Relaxed point defects in K3SmO3 (Imma)

Each is one defect in a periodic cell, named by the atoms that it adds and removes. Nearby atoms may have rearranged, and its site needn't be the most stable one. Unless it was free, the lattice is the bulk crystal's, which may come from another functional.

K in place of one Sm atom (K25O24Sm7, charge -2), loosely relaxed in r2SCAN:
56
Lattice="-6.9485 7.5554 0 6.9485 7.5554 0 0 0 -11.1368" pbc="T T T"
O -0.001 13.204 -10.95
O -0.002 1.891 -10.916
O -0.004 5.686 -10.947
Sm 0.004 5.66 -8.79
Sm 0.007 13.225 -8.794
K 0.001 9.448 -8.716
K 0.002 1.891 -8.429
O -1.731 7.219 -8.367
O 1.758 7.221 -8.419
O -1.754 11.672 -8.41
O 1.742 11.667 -8.374
O -1.725 4.161 -8.294
O 1.715 4.161 -8.262
O -5.216 7.174 -8.307
O 5.245 7.169 -8.253
K -3.531 9.443 -8.078
K 3.538 9.441 -8.076
Sm -3.473 5.668 -7.955
Sm 3.474 5.67 -7.953
O -3.476 5.666 -5.806
O 3.473 5.666 -5.805
K 1.718 7.566 -5.589
K -1.724 11.317 -5.58
K 1.719 11.328 -5.554
K -1.696 3.804 -5.496
K 1.691 3.813 -5.48
K -5.258 7.527 -5.511
K 5.247 7.523 -5.469
K -1.725 7.56 -5.546
O -3.522 9.444 -5.416
O 3.513 9.444 -5.412
Sm -3.506 9.434 -3.206
Sm 3.485 9.445 -3.202
K -3.484 5.669 -3.1
K 3.462 5.665 -3.107
O 1.638 7.906 -2.905
O -1.668 10.981 -2.894
O -2.002 3.578 -2.771
O -4.98 7.753 -2.788
O -1.69 7.902 -2.832
O 1.667 10.981 -2.844
O 2.001 3.569 -2.73
O 4.922 7.757 -2.714
K -0.008 5.597 -2.486
K -0.011 13.287 -2.488
K -0.015 1.888 -2.407
Sm -0.013 9.445 -2.403
O -0.002 9.442 -0.206
K -1.709 3.7 -0.06
K -1.8 7.528 -0.081
K 1.795 7.519 -0.121
K -5.245 7.635 -0.07
K -1.795 11.366 -0.111
K 1.791 11.359 -0.093
K 1.706 3.7 -0.042
K 5.237 7.636 -0.032

K in place of one Sm atom (K25O24Sm7, charge -1, atomic moments summing to 0.8 μB), relaxed in r2SCAN:
56
Lattice="-6.9485 7.5554 0 6.9485 7.5554 0 0 0 -11.1368" pbc="T T T"
K 5.204 7.603 -11.131
O -0.002 1.89 -10.961
O -0.003 5.676 -10.953
O -0.001 13.213 -10.954
Sm 0.006 5.662 -8.79
Sm 0.008 13.224 -8.791
K 0.004 9.448 -8.71
K 0.005 1.892 -8.446
O -1.725 7.212 -8.362
O 1.763 7.214 -8.429
O -1.753 11.678 -8.417
O 1.742 11.675 -8.373
O -1.727 4.15 -8.309
O 1.719 4.151 -8.273
O -5.209 7.184 -8.325
O 5.247 7.18 -8.259
K -3.505 9.442 -8.074
K 3.516 9.441 -8.072
Sm -3.47 5.669 -7.953
Sm 3.477 5.671 -7.955
O -3.476 5.666 -5.795
O 3.474 5.666 -5.797
K -1.708 7.555 -5.57
K 1.704 7.561 -5.616
K -1.707 11.323 -5.607
K 1.702 11.333 -5.581
K -1.707 3.796 -5.528
K 1.703 3.805 -5.517
K -5.246 7.536 -5.546
K 5.237 7.531 -5.503
O -3.503 9.444 -5.405
O 3.495 9.444 -5.401
Sm -3.46 9.439 -3.218
Sm 3.431 9.44 -3.215
K -3.486 5.67 -3.092
K 3.458 5.664 -3.098
O 1.646 7.905 -2.903
O -1.683 10.98 -2.891
O -2.003 3.571 -2.753
O -4.987 7.758 -2.774
O -1.706 7.905 -2.825
O 1.679 10.983 -2.84
O 1.991 3.561 -2.718
O 4.922 7.763 -2.696
K -0.011 5.636 -2.482
K -0.015 13.245 -2.482
K -0.019 1.887 -2.42
Sm -0.013 9.447 -2.398
O -0.002 9.442 -0.213
K 1.788 7.529 -0.092
K 1.784 11.349 -0.062
K -1.789 11.356 -0.078
K -1.739 3.732 -0.029
K 1.737 3.731 -0.012
K -1.791 7.538 -0.049
K -5.216 7.602 -0.043

Sm in place of one K atom (K23O24Sm9, charge +2), loosely relaxed in r2SCAN:
56
Lattice="-6.9485 7.5554 0 6.9485 7.5554 0 0 0 -11.1368" pbc="T T T"
K 1.777 3.788 -11.088
K -1.826 7.557 -11.122
K -1.787 3.769 -11.025
O -0.002 13.391 -11.044
O -0.023 5.633 -10.906
O -4.976 7.225 -9.02
Sm -0.041 13.13 -8.792
Sm 0.034 5.692 -8.747
K 0.019 9.425 -8.693
O -1.751 11.698 -8.564
K -0.036 1.993 -8.516
O 1.833 7.207 -8.438
O -1.737 4.147 -8.317
O 1.759 4.136 -8.328
O -1.654 7.212 -8.265
O 1.705 11.753 -8.295
O 5.399 7.181 -8.249
K -3.421 9.443 -8.066
Sm -3.403 5.678 -7.998
K 3.46 9.455 -7.996
Sm 3.484 5.674 -7.949
O 3.479 5.64 -5.799
O -3.567 5.741 -5.832
K 1.688 3.777 -5.566
K -1.704 7.555 -5.561
K 1.701 7.556 -5.582
K 5.212 7.557 -5.57
K -1.751 11.254 -5.617
K 1.686 11.337 -5.581
K -1.753 3.857 -5.525
K -5.309 7.544 -5.518
O -3.569 9.371 -5.306
O 3.476 9.473 -5.339
Sm 3.471 9.437 -3.187
K -3.418 5.663 -3.069
K 3.451 5.659 -3.144
Sm -3.418 9.438 -3.142
O 5.378 7.931 -2.885
O 1.696 3.363 -2.843
O -1.673 7.906 -2.846
O -1.743 10.962 -2.828
O 1.752 10.98 -2.813
O 1.813 7.9 -2.728
O -1.764 3.418 -2.582
K -0.055 13.112 -2.629
Sm -0.056 1.984 -2.356
K 0.007 5.69 -2.445
Sm 0.032 9.422 -2.389
O -5.015 7.876 -2.176
O -0.022 9.478 -0.231
O 0.005 1.715 -0.105
K -1.79 11.342 -0.115
K 1.778 11.321 -0.056
Sm -5.608 7.548 -0.023
K 1.698 7.555 -0.011
K 4.913 7.556 0.001
